Relaxed structures from a DFT study of these cases:
- an O vacancy with added S near the interface of amorphous Al2O3 on amorphous InGaZnO4
- an O vacancy near the interface of amorphous Al2O3 on amorphous InGaZnO4

They can include metastable forms and reference structures, such as a clean host or a free molecule. Learned potentials proposed many of the starting structures, and made any amorphous part.

A periodic cell (Al52Ga20In20O157SZn20, charge +1, net moment 1 μB), relaxed in r2SCAN:
270
Lattice="11 0 0 0 11 0 0 0 25.6374" pbc="T T T"
O 7.583 9.482 0.221
O 0.285 9.912 0.242
Ga 8.304 3.761 0.321
In 2.578 3.945 0.506
O 5.701 7.185 0.648
Zn 6.967 0.254 0.701
Zn 3.557 0.537 0.683
Ga 5.694 5.3 1.077
O 8.968 5.338 1.101
In 3.578 7.512 1.078
O 1.397 7.717 1.136
In 9.417 9.089 1.051
O 5.854 3.227 1.181
In 10.953 6.142 1.175
O 3.842 5.383 1.326
O 9.094 2.667 1.608
Zn 10.998 2.892 1.647
O 3.342 9.816 1.606
O 0.411 0.966 1.744
O 3.092 2.196 1.652
Zn 1.465 9.642 1.846
O 0.937 4.474 2.184
O 5.826 0.287 2.365
O 8.782 10.614 2.445
O 9.644 7.55 2.534
Ga 5.786 2.121 2.58
O 6.385 5.556 2.863
Zn 8.441 5.826 2.955
Ga 10.357 0.304 3.081
O 4.278 7.698 3.092
Ga 2.833 2.019 3.446
Zn 8.85 2.882 3.503
O 0.393 9.733 3.499
In 4.253 9.878 3.506
O 1.036 6.711 3.723
O 7.153 2.107 3.829
O 4.584 2.685 3.9
Zn 4.965 4.697 3.954
Ga 1.326 4.868 3.983
Ga 10.728 7.988 3.973
In 7.353 10.924 4.112
O 2.9 0.366 4.195
O 9.365 4.555 4.25
Zn 2.858 7.116 4.276
In 6.013 7.321 4.282
O 1.614 3.003 4.356
O 10.094 1.468 4.482
O 6.009 9.386 4.474
O 3.193 5.185 4.583
O 7.915 6.887 4.969
O 2.93 8.831 5.136
Zn 1.578 10.192 5.052
O 8.744 10.058 5.447
Ga 5.716 2.44 5.501
O 6.155 4.254 5.522
Zn 0.13 2.937 5.657
O 10.635 8.138 5.776
O 6.578 0.903 5.937
O 0.848 4.904 5.922
In 8.273 4.984 5.941
O 5.035 6.831 6.118
In 2.794 4.07 6.414
In 9.74 0.54 6.458
In 8.63 8.23 6.545
O 4.155 2.369 6.613
Zn 0.267 6.54 6.723
O 0.784 10.749 6.741
In 3.855 8.294 6.938
O 9.735 2.62 7.031
Zn 2.758 0.937 7.079
O 1.512 2.514 7.17
Zn 5.654 5.383 7.325
O 4.122 10.399 7.302
O 9.379 6.311 7.36
O 1.702 7.689 7.619
In 6.34 10.817 7.647
O 7.429 4.411 7.769
O 7.024 8.806 7.762
Ga 0.779 9.304 7.91
O 8.423 0.412 8.125
O 4.003 4.533 8.089
In 8.079 2.546 8.504
Ga 4.402 2.701 8.582
O 6.068 1.882 8.662
O 10.102 9.074 8.695
In 0.229 3.046 8.759
Zn 8.53 5.521 8.983
O 3.309 1.162 9.117
O 4.166 8.322 9.052
O 5.937 6.113 9.214
Ga 3.861 10.223 9.215
O 1.934 9.768 9.356
O 10.915 1.169 9.637
O 9.43 3.824 9.627
Zn 2.197 7.603 9.565
In 6.296 8.143 9.616
O 5.701 10.37 9.767
O 1.614 3.957 9.99
In 9.35 10.898 9.968
Zn 1.628 0.52 10.117
Ga 4.62 5.288 10.181
O 8.3 7.051 10.207
Ga 9.947 7.926 10.205
O 4.468 3.428 10.402
O 0.46 6.971 10.446
Zn 6.137 1.214 10.534
O 8.082 1.492 10.573
O 3.161 6.395 10.711
Ga 2.782 3.044 11.148
O 9.687 9.384 11.371
In 9.265 2.831 11.637
In 1.126 5.373 11.642
O 2.155 1.421 11.697
Zn 7.521 6.152 11.848
O 5.404 5.913 11.926
Ga 4.179 7.529 11.873
O 5.878 8.447 11.884
O 3.406 9.382 11.856
O 5.285 1.186 12.211
O 10.959 3.704 12.294
O 8.111 4.439 12.369
O 2.696 4.217 12.547
Zn 5.077 10.298 12.471
O 10.11 1.1 12.812
Ga 0.949 1.269 13.058
Zn 4.228 4.971 13.247
O 8.341 7.604 13.177
Ga 9.718 8.937 13.179
Ga 2.251 9.087 13.307
O 3.208 7.296 13.413
O 0.478 8.307 13.521
Ga 6.665 8.171 13.632
Ga 5.856 2.115 13.664
O 0.483 5.659 13.739
O 7.673 2.19 13.884
O 1.586 10.761 13.905
O 5.833 3.999 14.044
O 6.48 9.947 14.04
Al 0.074 3.991 14.08
Al 7.841 4.024 14.051
O 0.997 2.505 14.377
O 9.42 9.946 14.694
In 9.338 1.151 14.805
O 9.464 3.674 14.848
Al 0.512 7.029 14.776
O 7.539 5.516 15.047
O 5.666 7.364 15.102
O 3.138 9.172 15.071
O 3.986 5.613 15.247
Al 3.625 7.434 15.211
S 4.835 1.113 15.374
Al 5.755 5.367 15.377
Al 2.022 10.43 15.628
Al 6.984 10.046 15.711
O 1.935 6.831 15.777
O 10.074 7.325 15.804
O 2.982 3.425 15.932
Al 1.369 2.516 16.133
O 0.626 4.28 16.119
Al 2.359 5.084 16.082
Al 8.488 6.541 16.195
O 7.902 8.459 16.25
Al 9.827 9.072 16.25
O 7.974 0.323 16.308
O 2.27 1.004 16.341
O 0.535 9.692 16.345
O 10.558 1.873 16.538
Al 4.456 2.956 16.684
Al 9.827 3.581 16.701
O 5.609 9.618 16.744
O 5.706 4.187 16.785
Al 6.213 7.938 17.012
O 8.991 5.13 17.205
O 8.015 2.839 17.252
O 4.131 7.635 17.332
O 6.906 6.343 17.387
Al 7.284 4.414 17.608
O 2.79 10.169 17.686
Al 7.84 1.197 17.834
Al 4.266 9.352 17.843
O 2.537 5.229 17.857
Al 1.051 9.594 18.045
O 4.225 2.082 18.145
O 1.532 2.575 18.097
Al 2.62 1.062 18.236
Al 2.8 6.885 18.342
O 10.143 9.108 18.389
O 10.316 3.504 18.533
O 1.409 7.958 18.537
O 6.421 0.509 18.655
Al 10.865 1.789 18.662
Al 1.175 4.305 18.663
O 0.878 0.193 18.819
O 9.291 0.837 18.793
O 6.669 8.412 18.75
O 0.145 5.74 18.883
Al 9.479 5.035 19.216
Al 7.261 6.769 19.227
Al 10.737 7.424 19.242
O 8.994 6.853 19.331
O 7.498 4.743 19.353
Al 5.106 1.492 19.579
O 4.549 9.344 19.643
Al 9.479 10.29 19.62
Al 6.37 9.934 19.81
O 3.31 0.825 19.965
O 3.485 6.728 19.963
O 1.891 4.234 20.359
O 5.969 6.354 20.383
O 0.457 1.898 20.456
O 6.028 2.778 20.498
O 8.001 10.119 20.482
Al 0.993 0.182 20.719
Al 6.18 4.595 20.818
Al 4.875 7.742 20.751
O 2.046 9.715 20.839
O 5.587 0.326 20.927
O 9.787 4.717 20.949
O 0.129 7.476 20.973
O 10.457 10.336 21.046
Al 3.742 10.386 21.006
Al 2.97 5.46 21.076
Al 1.3 2.989 21.49
O 6.217 8.759 21.469
O 4.39 4.543 21.645
Al 0.068 5.787 21.813
Al 1.662 8.162 21.777
Al 6.631 1.641 21.86
O 3.639 8.288 21.999
Al 7.604 9.607 22.138
O 1.842 6.286 22.158
O 8.293 2.334 22.271
O 7.21 4.844 22.323
Al 8.898 4.194 22.406
O 1.008 0.442 22.528
O 2.692 2.446 22.515
O 0.442 3.976 22.645
O 3.867 10.917 22.791
Al 4.15 3.349 22.934
Al 10.613 10.227 22.86
O 7.011 0.089 23.021
O 9.075 9.073 22.985
O 5.617 2.375 23.149
O 9.803 5.949 23.091
Al 2.468 0.844 23.319
O 0.765 8.841 23.274
O 5.033 6.447 23.57
Al 4.158 7.921 23.634
Al 6.584 5.761 23.715
Al 9.288 7.462 23.774
Al 5.364 10.835 23.76
Al 8.732 1.729 23.896
O 10.017 0.528 24.188
O 9.329 3.551 24.221
O 7.587 7.167 24.197
Al 0.115 3.941 24.344
O 5.373 9.125 24.255
O 4.068 3.473 24.698
O 2.837 8.049 24.762
O 2.151 0.531 24.978
Al 5.723 2.64 25.038
Al 1.051 8.392 25.017
O 6.696 4.611 25.103
O 7.517 1.956 25.192
O 1.007 5.158 25.221
O 10.274 7.663 25.237
Al 6.568 8.225 25.208
O 5.213 0.807 25.252
O 0.598 2.579 25.351
Al 0.448 0.743 25.511

A periodic cell (Al52Ga20In20O157SZn20, charge +2), relaxed in r2SCAN:
270
Lattice="11 0 0 0 11 0 0 0 25.6374" pbc="T T T"
O 7.582 9.478 0.228
O 0.286 9.908 0.247
Ga 8.298 3.759 0.301
In 2.586 3.947 0.507
Zn 6.961 0.244 0.712
Zn 3.556 0.535 0.688
O 5.707 7.18 0.659
Ga 5.696 5.296 1.082
O 8.972 5.327 1.103
In 3.584 7.511 1.084
O 1.402 7.715 1.143
In 9.418 9.09 1.053
O 5.857 3.229 1.184
In 10.962 6.142 1.177
O 3.845 5.381 1.341
O 9.105 2.706 1.618
Zn 0.017 2.888 1.647
O 3.345 9.816 1.616
O 0.404 0.965 1.745
O 3.092 2.196 1.658
Zn 1.467 9.638 1.851
O 0.937 4.477 2.19
O 5.829 0.294 2.381
O 8.778 10.625 2.443
O 9.639 7.547 2.536
Ga 5.786 2.128 2.586
O 6.388 5.552 2.875
Zn 8.44 5.831 2.954
Ga 10.356 0.301 3.086
O 4.283 7.696 3.101
Ga 2.834 2.022 3.452
Zn 8.853 2.879 3.515
O 0.39 9.732 3.502
In 4.255 9.88 3.514
O 1.03 6.713 3.732
O 7.149 2.124 3.841
O 4.584 2.699 3.907
Zn 4.954 4.707 3.953
Ga 1.323 4.871 3.989
Ga 10.72 7.989 3.977
In 7.35 10.927 4.115
O 2.907 0.373 4.209
O 9.367 4.561 4.24
Zn 2.852 7.122 4.272
In 6.018 7.324 4.289
O 1.617 3.008 4.362
O 10.095 1.474 4.481
O 6.009 9.387 4.486
O 3.189 5.194 4.594
O 7.92 6.891 4.98
Zn 1.58 10.195 5.049
O 2.931 8.832 5.138
O 8.748 10.062 5.442
Ga 5.71 2.44 5.504
O 6.149 4.264 5.544
Zn 0.136 2.933 5.66
O 10.633 8.139 5.783
O 6.571 0.904 5.937
O 0.842 4.904 5.929
In 8.299 4.992 5.939
O 5.04 6.831 6.129
In 2.789 4.076 6.421
In 9.739 0.546 6.455
O 4.151 2.375 6.619
In 8.632 8.242 6.554
Zn 0.273 6.544 6.726
O 0.785 10.757 6.736
In 3.851 8.293 6.941
O 9.726 2.634 7.026
Zn 2.752 0.935 7.075
O 1.509 2.519 7.175
Zn 5.666 5.378 7.313
O 4.119 10.397 7.307
O 9.384 6.309 7.367
O 1.706 7.693 7.615
In 6.332 10.815 7.645
O 7.432 4.423 7.764
O 7.021 8.807 7.766
Ga 0.775 9.306 7.897
O 8.418 0.414 8.116
O 4.01 4.539 8.095
In 8.074 2.542 8.503
Ga 4.395 2.693 8.584
O 6.066 1.885 8.661
O 10.092 9.073 8.67
In 0.221 3.055 8.756
Zn 8.53 5.523 8.984
O 3.3 1.159 9.114
O 4.161 8.322 9.061
O 5.925 6.113 9.191
Ga 3.854 10.226 9.22
O 1.924 9.768 9.353
O 10.906 1.178 9.63
O 9.416 3.828 9.626
Zn 2.189 7.62 9.567
In 6.293 8.149 9.621
O 5.697 10.371 9.765
O 1.603 3.965 9.991
In 9.345 10.899 9.956
Zn 1.616 0.521 10.111
Ga 4.589 5.283 10.142
O 8.29 7.05 10.199
Ga 9.937 7.928 10.183
O 4.453 3.425 10.398
O 0.45 6.975 10.426
Zn 6.136 1.211 10.535
O 8.079 1.493 10.567
O 3.146 6.397 10.704
Ga 2.77 3.043 11.144
O 9.684 9.383 11.349
In 9.262 2.823 11.639
In 1.118 5.393 11.637
O 2.147 1.422 11.691
O 5.398 5.894 11.889
Zn 7.52 6.159 11.85
Ga 4.18 7.528 11.864
O 5.882 8.431 11.882
O 3.407 9.38 11.851
O 5.281 1.187 12.205
O 10.953 3.72 12.288
O 8.125 4.449 12.367
O 2.698 4.232 12.537
Zn 5.069 10.299 12.48
O 10.12 1.111 12.803
Ga 0.958 1.258 13.065
Zn 4.237 4.973 13.237
O 8.342 7.605 13.165
Ga 9.724 8.935 13.154
Ga 2.256 9.085 13.306
O 3.221 7.289 13.409
O 0.484 8.305 13.504
Ga 6.673 8.175 13.642
Ga 5.85 2.113 13.662
O 0.475 5.667 13.727
O 7.675 2.195 13.858
O 1.59 10.756 13.912
O 5.837 4.008 14.031
Al 7.843 4.028 14.047
O 6.46 9.949 14.031
Al 0.076 3.999 14.085
O 1.019 2.518 14.361
O 9.432 9.96 14.648
In 9.334 1.152 14.791
O 9.465 3.669 14.842
Al 0.509 7.034 14.769
O 7.542 5.517 15.044
O 5.667 7.362 15.104
O 3.136 9.164 15.069
O 3.986 5.603 15.239
Al 3.628 7.429 15.213
S 4.871 1.114 15.376
Al 5.757 5.371 15.38
Al 2.022 10.419 15.638
Al 6.914 10.102 15.712
O 1.933 6.828 15.767
O 10.066 7.336 15.789
O 2.985 3.423 15.949
Al 1.367 2.517 16.125
O 0.627 4.282 16.1
Al 2.359 5.085 16.08
Al 8.491 6.541 16.191
O 7.894 8.488 16.229
Al 9.796 9.089 16.202
O 7.992 0.312 16.306
O 2.277 1.007 16.336
O 0.511 9.701 16.343
O 10.567 1.872 16.524
Al 4.474 2.937 16.675
Al 9.825 3.577 16.698
O 5.712 4.187 16.782
O 5.587 9.613 16.761
Al 6.237 7.952 17.012
O 8.027 2.839 17.245
O 9.001 5.132 17.203
O 4.117 7.623 17.328
O 6.92 6.35 17.383
Al 7.29 4.413 17.604
O 2.772 10.162 17.67
Al 7.849 1.196 17.831
Al 4.243 9.334 17.848
O 2.522 5.226 17.856
Al 1.026 9.589 18.044
O 4.225 2.078 18.143
O 1.533 2.57 18.093
Al 2.624 1.058 18.241
Al 2.793 6.88 18.345
O 10.15 9.104 18.422
O 10.325 3.503 18.529
O 1.406 7.955 18.536
O 6.431 0.51 18.653
Al 10.868 1.784 18.665
Al 1.178 4.298 18.674
O 0.883 0.194 18.819
O 9.298 0.836 18.793
O 6.683 8.414 18.752
O 0.15 5.737 18.909
Al 9.477 5.03 19.221
Al 7.263 6.768 19.229
Al 10.735 7.43 19.243
O 7.502 4.74 19.349
O 8.998 6.847 19.345
Al 5.112 1.492 19.575
O 4.548 9.337 19.642
Al 9.478 10.292 19.63
Al 6.373 9.933 19.808
O 3.31 0.823 19.965
O 3.484 6.723 19.963
O 1.898 4.225 20.363
O 5.969 6.351 20.38
O 0.463 1.896 20.457
O 6.029 2.776 20.5
O 8 10.126 20.491
Al 1 0.178 20.722
Al 6.179 4.592 20.818
Al 4.875 7.739 20.753
O 2.054 9.714 20.846
O 5.585 0.323 20.924
O 9.784 4.706 20.954
O 0.136 7.469 20.98
Al 3.751 10.39 21.007
Al 2.975 5.454 21.075
O 10.463 10.332 21.051
Al 1.31 2.981 21.498
O 6.216 8.757 21.47
O 4.393 4.542 21.651
Al 0.068 5.769 21.824
Al 1.676 8.166 21.787
Al 6.629 1.636 21.861
O 3.639 8.274 22.006
Al 7.603 9.603 22.142
O 1.839 6.283 22.151
O 8.291 2.328 22.273
O 7.209 4.84 22.323
Al 8.889 4.18 22.409
O 1.011 0.444 22.531
O 2.699 2.441 22.521
O 0.451 3.976 22.646
O 3.872 10.911 22.795
Al 4.155 3.346 22.939
Al 10.614 10.226 22.864
O 7.012 0.088 23.027
O 9.077 9.069 22.987
O 9.803 5.945 23.093
O 5.621 2.37 23.155
Al 2.473 0.838 23.323
O 0.769 8.84 23.278
O 5.033 6.441 23.583
Al 4.162 7.918 23.642
Al 6.586 5.759 23.716
Al 9.289 7.459 23.777
Al 5.366 10.83 23.767
Al 8.726 1.714 23.895
O 10.018 0.521 24.191
O 9.33 3.545 24.218
O 7.59 7.162 24.203
Al 0.118 3.934 24.346
O 5.376 9.121 24.262
O 4.072 3.471 24.703
O 2.839 8.044 24.768
O 2.153 0.524 24.982
Al 5.723 2.634 25.043
Al 1.055 8.389 25.022
O 6.7 4.61 25.105
O 7.524 1.954 25.203
O 1.01 5.152 25.224
O 10.277 7.657 25.242
Al 6.57 8.219 25.213
O 5.217 0.802 25.262
O 0.598 2.572 25.352
Al 0.449 0.738 25.511

A periodic cell (Al52Ga20In20O157SZn20, charge +2), relaxed in r2SCAN:
270
Lattice="11 0 0 0 11 0 0 0 25.6374" pbc="T T T"
O 7.575 9.487 0.233
O 0.282 9.92 0.248
Ga 8.288 3.763 0.303
In 2.577 3.955 0.509
Zn 6.946 0.255 0.69
Zn 3.551 0.544 0.692
O 5.707 7.186 0.67
Ga 5.69 5.302 1.091
O 8.972 5.325 1.115
In 3.579 7.516 1.082
O 1.395 7.726 1.147
In 9.414 9.095 1.053
O 5.851 3.237 1.183
In 10.96 6.15 1.19
O 3.838 5.39 1.339
O 9.1 2.708 1.616
Zn 0.011 2.892 1.647
O 3.354 9.815 1.606
O 0.413 0.973 1.746
O 3.09 2.205 1.656
Zn 1.476 9.65 1.844
O 0.936 4.472 2.195
O 5.838 0.296 2.371
O 8.797 10.626 2.444
O 9.642 7.551 2.539
Ga 5.801 2.131 2.583
O 6.391 5.546 2.884
Zn 8.447 5.829 2.97
Ga 10.374 0.3 3.088
O 4.299 7.693 3.095
Ga 2.846 2.022 3.448
Zn 8.865 2.875 3.518
O 0.404 9.731 3.5
In 4.279 9.875 3.499
O 1.037 6.707 3.717
O 7.163 2.12 3.835
O 4.596 2.696 3.902
Zn 4.972 4.7 3.976
Ga 1.332 4.865 3.988
Ga 10.734 7.989 3.973
In 7.371 10.917 4.098
O 2.925 0.364 4.183
O 9.377 4.552 4.249
Zn 2.859 7.118 4.247
In 6.032 7.314 4.293
O 1.639 3.003 4.378
O 10.113 1.474 4.48
O 6.032 9.375 4.47
O 3.2 5.194 4.588
O 7.938 6.875 4.98
Zn 1.609 10.189 5.032
O 2.95 8.821 5.123
O 8.769 10.052 5.436
Ga 5.709 2.416 5.5
O 6.161 4.236 5.565
Zn 0.141 2.94 5.669
O 10.66 8.129 5.779
O 6.561 0.868 5.899
O 0.851 4.899 5.918
In 8.31 4.982 5.952
O 5.068 6.806 6.136
In 9.769 0.534 6.448
In 2.796 4.057 6.403
O 4.141 2.34 6.6
In 8.665 8.229 6.554
Zn 0.294 6.533 6.729
O 0.826 10.752 6.723
In 3.858 8.262 6.926
O 9.729 2.621 7.019
Zn 2.739 0.919 7.086
O 1.51 2.522 7.19
Zn 5.674 5.357 7.34
O 4.127 10.368 7.293
O 9.411 6.291 7.375
O 1.736 7.675 7.604
In 6.348 10.768 7.594
O 7.032 8.766 7.744
O 7.447 4.428 7.787
Ga 0.806 9.291 7.876
O 8.426 0.388 8.091
O 4.011 4.512 8.072
In 8.1 2.53 8.485
O 6.087 1.86 8.582
Ga 4.412 2.678 8.555
O 10.11 9.041 8.613
In 0.246 3.026 8.794
Zn 8.579 5.492 9.007
O 4.17 8.289 9.049
O 3.332 1.134 9.117
O 5.914 6.084 9.229
Ga 3.869 10.196 9.2
O 1.94 9.742 9.345
O 10.961 1.104 9.551
O 9.439 3.791 9.64
Zn 2.223 7.61 9.571
In 6.308 8.122 9.607
O 5.722 10.319 9.727
In 9.376 10.879 9.915
O 1.672 3.877 10.034
Zn 1.654 0.494 10.133
Ga 9.971 7.888 10.12
Ga 4.615 5.255 10.22
O 8.305 7.043 10.187
O 0.469 6.904 10.348
Zn 6.178 1.164 10.42
O 4.524 3.393 10.371
O 8.107 1.468 10.531
O 3.163 6.389 10.74
Ga 2.885 2.982 11.183
O 9.721 9.35 11.279
In 1.198 5.333 11.582
O 2.181 1.391 11.715
In 9.19 2.788 11.714
O 3.434 9.366 11.812
O 5.407 5.864 11.942
Zn 7.507 6.25 11.888
Ga 4.215 7.497 11.926
O 5.928 8.388 11.909
O 5.3 1.143 12.057
O 10.889 3.742 12.276
O 8.141 4.535 12.366
Zn 5.099 10.27 12.366
O 2.846 4.227 12.529
O 10.156 1.077 12.773
Ga 0.973 1.26 13.081
Ga 9.797 8.928 13.075
O 8.355 7.662 13.189
Ga 2.333 9.155 13.313
Zn 4.351 4.931 13.41
O 0.576 8.311 13.356
Ga 5.97 2.058 13.457
O 3.288 7.359 13.485
O 0.65 5.623 13.632
O 7.808 2.194 13.688
Ga 6.732 8.309 13.733
O 5.905 3.855 13.87
O 1.564 10.762 13.949
Al 7.765 4.079 14.039
O 6.388 10.075 13.989
Al 0.045 4.039 14.082
O 1.007 2.569 14.327
Al 0.675 7.031 14.586
O 9.49 9.924 14.572
In 9.313 1.06 14.762
O 9.411 3.852 14.831
O 7.441 5.58 15.036
S 4.718 1.262 15.118
O 3.146 9.24 15.1
O 5.747 7.586 15.218
O 4.114 5.692 15.321
Al 3.659 7.516 15.313
O 10.227 7.246 15.544
Al 6.279 10.764 15.602
O 1.968 6.838 15.723
Al 1.982 10.44 15.693
Al 5.811 5.755 15.844
O 2.953 3.489 15.913
Al 8.683 6.481 15.988
Al 9.853 8.971 16.033
Al 1.335 2.561 16.108
O 0.584 4.318 16.084
Al 2.347 5.125 16.098
O 7.825 0.342 16.199
O 2.161 1.031 16.365
O 10.495 1.91 16.424
O 8.215 8.225 16.355
O 0.475 9.666 16.382
Al 4.451 2.968 16.594
Al 9.781 3.605 16.669
O 5.726 4.161 16.78
O 5.585 9.692 16.8
Al 6.566 8.196 16.986
O 8.035 2.841 17.223
O 8.917 5.184 17.19
O 3.952 7.665 17.294
O 6.628 6.398 17.408
Al 7.273 4.375 17.628
O 2.74 10.181 17.678
Al 7.859 1.181 17.77
Al 4.206 9.315 17.84
O 2.473 5.256 17.869
O 4.218 2.054 18.044
O 1.48 2.612 18.093
Al 0.974 9.598 18.102
Al 2.584 1.08 18.205
Al 2.738 6.907 18.366
O 10.268 3.53 18.511
O 6.44 0.558 18.639
O 1.367 7.963 18.587
O 10.184 9.112 18.591
O 9.298 0.832 18.747
Al 10.851 1.82 18.706
Al 1.136 4.328 18.679
O 0.867 0.232 18.844
O 6.786 8.512 18.752
O 0.097 5.76 18.935
Al 7.206 6.796 19.196
O 7.471 4.755 19.348
Al 9.435 5.051 19.259
Al 10.683 7.46 19.296
O 8.943 6.844 19.389
Al 5.094 1.531 19.521
O 4.553 9.347 19.63
Al 9.46 10.326 19.671
Al 6.374 9.988 19.81
O 3.303 0.877 19.93
O 3.466 6.748 19.968
O 1.872 4.256 20.367
O 5.947 6.393 20.38
O 0.427 1.932 20.482
O 5.99 2.811 20.483
O 7.978 10.227 20.536
Al 0.977 0.209 20.741
Al 6.147 4.627 20.816
Al 4.85 7.774 20.763
O 5.554 0.36 20.897
O 2.053 9.754 20.856
O 9.769 4.699 20.978
O 0.112 7.472 21.029
Al 3.749 10.456 20.975
Al 2.957 5.481 21.075
O 10.44 10.383 21.095
Al 1.302 3.006 21.507
O 6.202 8.793 21.47
O 4.374 4.575 21.654
Al 6.598 1.66 21.843
Al 1.671 8.197 21.802
Al 0.054 5.767 21.855
O 3.618 8.274 22.02
O 1.825 6.305 22.161
Al 7.588 9.631 22.157
O 8.263 2.344 22.27
O 7.182 4.861 22.321
Al 8.853 4.187 22.418
O 1.004 0.476 22.55
O 2.696 2.46 22.517
O 0.465 4.006 22.665
O 3.866 10.932 22.782
Al 4.144 3.374 22.939
Al 10.602 10.253 22.888
O 6.985 0.113 23.032
O 9.06 9.085 23.001
O 5.61 2.402 23.149
O 9.781 5.949 23.113
Al 2.473 0.86 23.326
O 0.762 8.867 23.288
O 5.019 6.449 23.606
Al 4.149 7.925 23.65
Al 6.574 5.772 23.724
Al 9.274 7.473 23.782
Al 5.347 10.837 23.767
Al 8.702 1.719 23.887
O 9.999 0.535 24.202
O 9.317 3.548 24.215
O 7.577 7.174 24.209
O 5.361 9.131 24.271
Al 0.102 3.948 24.355
O 4.061 3.487 24.704
O 2.825 8.051 24.773
O 2.152 0.539 24.985
Al 5.71 2.65 25.038
Al 1.045 8.4 25.027
O 6.695 4.62 25.108
O 7.51 1.965 25.203
O 0.997 5.163 25.236
O 10.268 7.667 25.245
Al 6.559 8.229 25.22
O 5.202 0.819 25.255
O 0.59 2.583 25.353
Al 0.446 0.75 25.512
